Relaxed structures: Fm-3m NbN(100) on P-62m Pd2Si(10-10)

9 cells of NbN(100) on 4 of Pd2Si(10-10), with [01-3] along [0001]; the film is strained by +4.9% and −1.4% in the plane and −0.4% along its normal. The learned potential PET-MAD placed the film on the substrate, for up to three pairs of terminations. DFT then relaxed up to 6 Å on each side of the interface, with the rest of the substrate held and the rest of the film rigid, and the same atoms of each slab alone.

The strained slab of Fm-3m NbN(100) alone (54 N and 54 Nb atoms), relaxed in r2SCAN+rVV10:
108
Lattice="-6.9835 0 0 -3.4917 -12.9312 0 0 0 25.6" pbc="T T F"
N -4.829 -11.56 7.178
N -7.569 -10.159 7.208
N -3.292 -8.682 7.232
N -5.976 -7.243 7.185
N -1.736 -5.844 7.197
N -4.451 -4.374 7.237
N -7.142 -2.93 7.162
N -2.912 -1.547 7.202
N -5.623 -0.062 7.221
Nb -6.911 -12.3 7.499
Nb -9.705 -10.809 7.505
Nb -5.424 -9.384 7.511
Nb -8.052 -7.97 7.501
Nb -3.869 -6.501 7.507
Nb -6.588 -5.066 7.511
Nb -2.225 -3.661 7.497
Nb -5.057 -2.202 7.502
Nb -0.767 -0.756 7.507
Nb -4.932 -11.78 9.449
Nb -6.108 -7.474 9.448
Nb -7.243 -3.152 9.441
Nb -7.733 -10.219 9.475
Nb -3.361 -8.908 9.478
Nb -1.915 -5.915 9.471
Nb -4.502 -4.596 9.485
Nb -3.057 -1.587 9.476
Nb -5.663 -0.282 9.472
N -7.083 -12.346 9.585
N -9.799 -11.084 9.575
N -5.524 -9.625 9.585
N -8.263 -8.05 9.587
N -3.988 -6.776 9.573
N -6.675 -5.309 9.581
N -2.415 -3.728 9.578
N -5.122 -2.456 9.572
N -0.844 -0.996 9.582
N -4.832 -11.591 11.65
N -5.997 -7.279 11.648
N -7.153 -2.968 11.643
N -7.558 -10.166 11.667
N -3.278 -8.696 11.669
N -1.737 -5.855 11.663
N -4.436 -4.383 11.672
N -2.892 -1.543 11.666
N -5.599 -0.072 11.665
Nb -6.922 -12.276 11.812
Nb -9.685 -10.828 11.785
Nb -5.389 -9.401 11.791
Nb -8.088 -7.963 11.81
Nb -3.865 -6.518 11.784
Nb -6.549 -5.09 11.789
Nb -2.259 -3.653 11.813
Nb -5.022 -2.205 11.787
Nb -0.721 -0.781 11.795
N -7.206 -12.618 13.868
Nb -5.072 -11.899 13.868
N -9.922 -11.181 13.868
Nb -7.788 -10.463 13.868
N -5.654 -9.744 13.868
Nb -3.521 -9.026 13.868
N -8.37 -8.307 13.868
Nb -6.236 -7.589 13.868
N -4.103 -6.87 13.868
Nb -1.969 -6.152 13.868
N -6.818 -5.434 13.868
Nb -4.684 -4.715 13.868
N -2.551 -3.997 13.868
Nb -7.4 -3.278 13.868
N -5.266 -2.56 13.868
Nb -3.133 -1.842 13.868
N -0.999 -1.123 13.868
Nb -5.849 -0.405 13.868
N -5.057 -11.883 16.021
N -7.773 -10.446 16.021
N -3.505 -9.009 16.021
N -6.221 -7.573 16.021
N -1.953 -6.136 16.021
N -4.669 -4.699 16.021
N -7.385 -3.262 16.021
N -3.117 -1.825 16.021
N -5.833 -0.389 16.021
Nb -7.191 -12.601 16.185
Nb -9.907 -11.165 16.185
Nb -5.639 -9.728 16.185
Nb -8.355 -8.291 16.185
Nb -4.088 -6.854 16.185
Nb -6.803 -5.417 16.185
Nb -2.536 -3.981 16.185
Nb -5.251 -2.544 16.185
Nb -0.984 -1.107 16.185
Nb -5.07 -11.899 18.106
Nb -7.786 -10.462 18.106
Nb -3.519 -9.025 18.106
Nb -6.234 -7.588 18.106
Nb -1.967 -6.152 18.106
Nb -4.683 -4.715 18.106
Nb -7.398 -3.278 18.106
Nb -3.131 -1.841 18.106
Nb -5.846 -0.404 18.106
N -7.202 -12.616 18.369
N -9.918 -11.18 18.369
N -5.65 -9.743 18.369
N -8.366 -8.306 18.369
N -4.098 -6.869 18.369
N -6.814 -5.432 18.369
N -2.546 -3.995 18.369
N -5.262 -2.559 18.369
N -0.994 -1.122 18.369

The interface (54 N, 54 Nb, 72 Pd and 36 Si atoms), relaxed in r2SCAN+rVV10:
216
Lattice="-6.9835 0 0 -3.4917 -12.9312 0 0 0 43.2" pbc="T T F"
Pd -6.987 -8.151 7.365
Pd -3.495 -8.151 7.365
Pd -6.987 -1.686 7.365
Pd -3.495 -1.686 7.365
Si -8.73 -9.762 7.625
Si -5.239 -9.762 7.625
Si -5.239 -3.296 7.625
Si -1.747 -3.296 7.625
Pd -8.732 -12.163 7.84
Pd -5.24 -12.163 7.84
Pd -5.24 -5.698 7.84
Pd -1.748 -5.698 7.84
Pd -6.985 -10.438 9.327
Pd -3.493 -10.438 9.327
Si -6.986 -6.476 9.307
Si -3.494 -6.476 9.307
Pd -6.985 -3.973 9.327
Pd -3.493 -3.973 9.327
Si -3.494 -0.01 9.307
Si -0.002 -0.01 9.307
Pd -8.732 -8.16 9.495
Pd -5.24 -8.16 9.495
Pd -5.24 -1.694 9.495
Pd -1.748 -1.694 9.495
Pd -8.731 -12.073 10.842
Pd -5.239 -12.073 10.842
Pd -5.239 -5.607 10.842
Pd -1.748 -5.607 10.842
Si -8.722 -9.723 11.266
Si -5.23 -9.723 11.266
Si -5.23 -3.257 11.266
Si -1.739 -3.257 11.266
Pd -6.984 -7.684 11.634
Pd -3.492 -7.684 11.634
Pd -6.984 -1.218 11.634
Pd -3.492 -1.218 11.634
Pd -6.983 -10.97 12.758
Pd -3.492 -10.97 12.758
Pd -6.983 -4.505 12.758
Pd -3.492 -4.505 12.758
Si -5.238 -6.466 13.094
Si -1.746 -6.466 13.094
Si -5.238 0 13.094
Si -1.746 0 13.094
Pd -8.729 -8.842 13.477
Pd -5.238 -8.842 13.477
Pd -5.238 -2.377 13.477
Pd -1.746 -2.377 13.477
Pd -8.729 -11.411 14.961
Pd -5.238 -11.411 14.961
Si -6.983 -9.698 14.961
Si -3.492 -9.698 14.961
Pd -6.983 -7.154 14.961
Pd -3.492 -7.154 14.961
Pd -5.238 -4.945 14.961
Pd -1.746 -4.945 14.961
Si -6.983 -3.233 14.961
Si -3.492 -3.233 14.961
Pd -6.983 -0.689 14.961
Pd -3.492 -0.689 14.961
Pd -8.729 -8.842 16.444
Pd -5.238 -8.842 16.444
Pd -5.238 -2.377 16.444
Pd -1.746 -2.377 16.444
Si -5.238 -6.466 16.827
Si -1.746 -6.466 16.827
Si -5.238 0 16.827
Si -1.746 0 16.827
Pd -6.983 -10.97 17.163
Pd -3.492 -10.97 17.163
Pd -6.983 -4.505 17.163
Pd -3.492 -4.505 17.163
Pd -6.982 -7.693 18.325
Pd -3.491 -7.605 18.252
Pd -6.973 -1.231 18.311
Pd -3.502 -1.139 18.266
Si -8.791 -9.723 18.645
Si -1.717 -3.258 18.635
Si -5.272 -3.247 18.649
Si -5.207 -9.722 18.651
Pd -8.805 -12.066 19.123
Pd -5.173 -12.065 19.111
Pd -5.279 -5.589 19.107
Pd -1.704 -5.602 19.103
Pd -7.004 -10.391 20.446
Pd -8.819 -8.197 20.444
Pd -5.149 -8.18 20.444
Pd -1.754 -1.717 20.422
Si -7.001 -12.928 20.511
Pd -3.481 -3.974 20.494
Pd -5.219 -1.728 20.468
Si -6.984 -6.492 20.601
Si -3.489 -6.461 20.585
Pd -7.009 -3.996 20.732
Si -6.977 -0.014 20.725
Pd -3.487 -10.471 20.78
Pd -5.396 -12.168 22.091
Pd -5.165 -5.678 22.138
Pd -8.58 -12.147 22.2
Pd -1.851 -5.76 22.19
Si -1.869 -3.353 22.213
Si -8.68 -9.766 22.325
Si -5.359 -9.771 22.272
Si -5.146 -3.329 22.301
Pd -7.016 -8.023 22.489
Pd -7.011 -1.629 22.565
Pd -3.473 -1.562 22.631
Pd -3.511 -8.088 22.752
Nb -6.516 -11.907 24.831
N -4.516 -10.998 24.767
Nb -5.427 -8.879 24.842
Nb -3.669 -5.949 24.811
N -4.069 -3.897 24.846
N -6.965 -2.5 24.793
N -8.868 -12.672 24.893
Nb -9.401 -10.637 24.879
N -3.106 -8.22 24.934
Nb -8.045 -7.545 24.88
Nb -6.171 -4.686 24.88
Nb -1.967 -3.071 24.9
Nb -4.987 -1.99 24.912
N -2.674 -1.1 24.856
Nb -0.599 -0.234 24.881
N -7.373 -9.883 25.011
N -5.778 -6.781 24.955
N -1.503 -5.464 24.973
Nb -4.64 -11.29 26.889
Nb -4.47 -4.035 26.937
Nb -8.851 -12.461 27.032
N -6.709 -12.01 27.013
N -9.637 -10.355 27.014
N -5.366 -9.176 26.986
N -7.995 -7.692 26.98
N -3.684 -6.076 26.973
N -4.773 -1.789 27.035
N -0.468 -0.428 27.04
Nb -7.498 -9.963 27.124
Nb -3.338 -8.257 27.074
Nb -5.775 -6.984 27.098
Nb -1.537 -5.548 27.149
N -6.487 -4.817 27.072
N -2.202 -3.441 27.054
Nb -7.046 -2.595 27.063
Nb -2.6 -1.261 27.077
N -4.646 -11.036 29.142
N -4.178 -4.059 29.149
N -8.764 -12.687 29.219
Nb -9.444 -10.544 29.194
Nb -5.277 -8.94 29.154
N -3.122 -8.405 29.24
Nb -7.984 -7.434 29.177
Nb -3.453 -6.178 29.206
Nb -2.225 -3.131 29.197
N -6.963 -2.447 29.216
Nb -4.642 -1.866 29.238
N -2.586 -0.947 29.224
Nb -6.744 -11.713 29.251
N -7.418 -9.587 29.27
N -5.765 -6.75 29.274
N -1.423 -5.228 29.291
Nb -6.268 -4.512 29.293
Nb -0.449 -0.156 29.288
Nb -8.981 -12.71 31.374
N -6.848 -11.992 31.374
Nb -4.714 -11.273 31.374
N -9.563 -10.555 31.374
Nb -7.429 -9.836 31.374
N -5.296 -9.118 31.374
Nb -3.162 -8.4 31.374
N -8.011 -7.681 31.374
Nb -5.878 -6.963 31.374
N -3.744 -6.244 31.374
Nb -1.61 -5.526 31.374
N -6.46 -4.808 31.374
Nb -4.326 -4.089 31.374
N -2.192 -3.371 31.374
Nb -7.042 -2.652 31.374
N -4.908 -1.934 31.374
Nb -2.774 -1.216 31.374
N -0.64 -0.497 31.374
N -8.966 -12.694 33.527
N -4.698 -11.257 33.527
N -7.414 -9.82 33.527
N -3.146 -8.383 33.527
N -5.862 -6.946 33.527
N -1.594 -5.51 33.527
N -4.31 -4.073 33.527
N -7.026 -2.636 33.527
N -2.758 -1.199 33.527
Nb -6.833 -11.975 33.692
Nb -9.548 -10.539 33.692
Nb -5.281 -9.102 33.692
Nb -7.997 -7.665 33.692
Nb -3.729 -6.228 33.692
Nb -6.445 -4.791 33.692
Nb -2.177 -3.355 33.692
Nb -4.893 -1.918 33.692
Nb -0.625 -0.481 33.692
Nb -8.979 -12.709 35.612
Nb -4.712 -11.273 35.612
Nb -7.427 -9.836 35.612
Nb -3.16 -8.399 35.612
Nb -5.876 -6.962 35.612
Nb -1.608 -5.526 35.612
Nb -4.324 -4.089 35.612
Nb -7.04 -2.652 35.612
Nb -2.772 -1.215 35.612
N -6.843 -11.99 35.876
N -9.559 -10.553 35.876
N -5.291 -9.117 35.876
N -8.007 -7.68 35.876
N -3.739 -6.243 35.876
N -6.455 -4.806 35.876
N -2.187 -3.369 35.876
N -4.903 -1.933 35.876
N -0.635 -0.496 35.876

The interface (54 N, 54 Nb, 72 Pd and 36 Si atoms), relaxed in r2SCAN+rVV10:
216
Lattice="-6.9835 0 0 -3.4917 -12.9312 0 0 0 43.2" pbc="T T F"
Pd -8.734 -8.858 7.287
Pd -5.242 -8.858 7.287
Pd -5.242 -2.393 7.287
Pd -1.75 -2.393 7.287
Si -8.729 -6.483 7.706
Si -5.237 -6.483 7.706
Si -5.237 -0.017 7.706
Si -1.745 -0.017 7.706
Pd -6.984 -11.137 7.955
Pd -3.492 -11.137 7.955
Pd -6.984 -4.671 7.955
Pd -3.492 -4.671 7.955
Pd -6.984 -7.653 9.121
Pd -3.493 -7.653 9.121
Pd -6.984 -1.187 9.121
Pd -3.493 -1.187 9.121
Si -8.723 -9.686 9.423
Si -5.232 -9.686 9.423
Si -5.232 -3.221 9.423
Si -1.74 -3.221 9.423
Pd -8.73 -12.031 9.94
Pd -5.239 -12.031 9.94
Pd -5.239 -5.565 9.94
Pd -1.747 -5.565 9.94
Pd -8.729 -8.18 11.309
Pd -5.237 -8.18 11.309
Pd -5.237 -1.714 11.309
Pd -1.746 -1.714 11.309
Pd -6.984 -10.35 11.392
Pd -3.492 -10.35 11.392
Si -6.984 -6.472 11.368
Si -3.492 -6.472 11.368
Pd -6.984 -3.885 11.392
Pd -3.492 -3.885 11.392
Si -6.984 -0.007 11.368
Si -3.492 -0.007 11.368
Pd -8.729 -12.075 12.817
Pd -5.238 -12.075 12.817
Pd -5.238 -5.609 12.817
Pd -1.746 -5.609 12.817
Si -8.729 -9.698 13.2
Si -5.238 -9.698 13.2
Si -5.238 -3.233 13.2
Si -1.746 -3.233 13.2
Pd -6.983 -7.737 13.537
Pd -3.492 -7.737 13.537
Pd -6.983 -1.272 13.537
Pd -3.492 -1.272 13.537
Pd -6.983 -10.97 14.73
Pd -3.492 -10.97 14.73
Pd -6.983 -4.505 14.73
Pd -3.492 -4.505 14.73
Si -5.238 -6.466 15.067
Si -1.746 -6.466 15.067
Si -5.238 0 15.067
Si -1.746 0 15.067
Pd -8.729 -8.842 15.45
Pd -5.238 -8.842 15.45
Pd -5.238 -2.377 15.45
Pd -1.746 -2.377 15.45
Pd -8.729 -11.411 16.933
Pd -5.238 -11.411 16.933
Si -6.983 -9.698 16.933
Si -3.492 -9.698 16.933
Pd -6.983 -7.154 16.933
Pd -3.492 -7.154 16.933
Pd -5.238 -4.945 16.933
Pd -1.746 -4.945 16.933
Si -6.983 -3.233 16.933
Si -3.492 -3.233 16.933
Pd -6.983 -0.689 16.933
Pd -3.492 -0.689 16.933
Pd -5.232 -8.86 18.421
Pd -8.74 -8.824 18.417
Pd -5.218 -2.372 18.431
Pd -1.757 -2.405 18.438
Si -8.685 -12.929 18.794
Si -8.72 -6.46 18.77
Si -5.308 -6.448 18.816
Si -1.79 -0.021 18.752
Pd -7.018 -10.965 19.119
Pd -3.458 -10.989 19.132
Pd -6.936 -4.478 19.103
Pd -3.534 -4.58 19.155
Pd -3.567 -7.536 20.238
Pd -6.937 -7.769 20.343
Pd -3.473 -1.29 20.349
Pd -6.987 -1.17 20.287
Si -8.775 -9.701 20.611
Si -5.2 -9.583 20.716
Si -5.351 -3.197 20.694
Si -1.494 -3.167 20.724
Pd -5.26 -12.027 20.968
Pd -1.61 -5.554 20.987
Pd -8.708 -12.077 21.08
Pd -5.378 -5.564 21.172
Pd -3.429 -3.787 22.071
Pd -3.551 -10.406 22.331
Pd -6.979 -10.237 22.298
Si -6.922 -12.848 22.38
Pd -8.894 -8.152 22.405
Si -3.421 -6.224 22.41
Si -3.517 -12.793 22.491
Si -7.091 -6.603 22.518
Pd -5.284 -1.7 22.534
Pd -1.662 -1.628 22.608
Pd -5.12 -8.104 22.711
Pd -7.082 -3.986 22.787
Nb -7.538 -8.52 24.7
Nb -3.229 -7.241 24.817
N -2.337 -2.213 24.803
Nb -9.218 -11.344 24.896
Nb -5 -10.194 24.907
Nb -6.117 -5.789 24.855
Nb -2.031 -4.301 24.888
Nb -4.443 -3.034 24.889
Nb -7.07 -1.247 24.928
N -5.088 -0.788 24.911
N -4.466 -12.252 24.993
N -7.094 -10.731 24.955
N -2.717 -9.335 25.04
N -5.452 -7.98 25.027
N -4.069 -5.145 25.011
N -6.674 -3.714 24.989
Nb -3.071 -0.287 24.966
N -8.287 -6.423 25.11
N -9.266 -11.673 26.969
N -4.95 -10.156 27.03
N -7.62 -8.564 26.987
N -6.185 -5.921 27
N -1.917 -4.342 27.028
N -4.619 -3.024 27.014
Nb -2.531 -2.182 27.037
N -6.484 -12.844 27.135
Nb -4.402 -12.391 27.114
Nb -7.26 -10.708 27.14
N -3.388 -7.289 27.07
N -7.243 -1.548 27.073
Nb -4.966 -0.879 27.13
Nb -2.729 -9.484 27.158
Nb -5.471 -8.006 27.218
Nb -8.351 -6.475 27.223
Nb -4.096 -5.177 27.173
Nb -6.722 -3.79 27.172
Nb -9.189 -11.391 29.135
Nb -4.992 -9.878 29.248
Nb -6.045 -5.562 29.211
Nb -4.506 -2.748 29.212
N -2.35 -2.225 29.222
N -4.278 -11.999 29.273
N -7.044 -10.883 29.299
N -2.749 -9.238 29.344
Nb -7.416 -8.669 29.253
N -5.384 -7.692 29.344
Nb -3.222 -6.97 29.27
N -3.897 -4.884 29.332
Nb -1.672 -4.347 29.257
N -6.638 -3.406 29.309
Nb -7.274 -1.258 29.28
N -5.055 -0.58 29.294
Nb -2.741 -0.029 29.313
N -8.055 -6.537 29.355
Nb -4.381 -12.267 31.425
N -9.231 -11.549 31.425
Nb -7.097 -10.831 31.425
N -4.963 -10.112 31.425
Nb -2.829 -9.394 31.425
N -7.679 -8.675 31.425
Nb -5.545 -7.957 31.425
N -3.411 -7.239 31.425
Nb -8.261 -6.52 31.425
N -6.127 -5.802 31.425
Nb -3.993 -5.083 31.425
N -1.859 -4.365 31.425
Nb -6.709 -3.647 31.425
N -4.575 -2.928 31.425
Nb -2.441 -2.21 31.425
N -7.291 -1.491 31.425
Nb -5.157 -0.773 31.425
N -3.023 -0.055 31.425
N -4.365 -12.251 33.578
N -7.081 -10.814 33.578
N -2.814 -9.378 33.578
N -5.529 -7.941 33.578
N -8.245 -6.504 33.578
N -3.978 -5.067 33.578
N -6.693 -3.63 33.578
N -2.426 -2.194 33.578
N -5.141 -0.757 33.578
Nb -9.216 -11.533 33.742
Nb -4.948 -10.096 33.742
Nb -7.664 -8.659 33.742
Nb -3.396 -7.223 33.742
Nb -6.112 -5.786 33.742
Nb -1.844 -4.349 33.742
Nb -4.56 -2.912 33.742
Nb -7.276 -1.475 33.742
Nb -3.008 -0.038 33.742
Nb -4.379 -12.267 35.663
Nb -7.095 -10.83 35.663
Nb -2.827 -9.393 35.663
Nb -5.543 -7.957 35.663
Nb -8.259 -6.52 35.663
Nb -3.991 -5.083 35.663
Nb -6.707 -3.646 35.663
Nb -2.439 -2.209 35.663
Nb -5.155 -0.773 35.663
N -9.226 -11.548 35.926
N -4.958 -10.111 35.926
N -7.674 -8.674 35.926
N -3.407 -7.237 35.926
N -6.122 -5.8 35.926
N -1.855 -4.364 35.926
N -4.571 -2.927 35.926
N -7.286 -1.49 35.926
N -3.019 -0.053 35.926
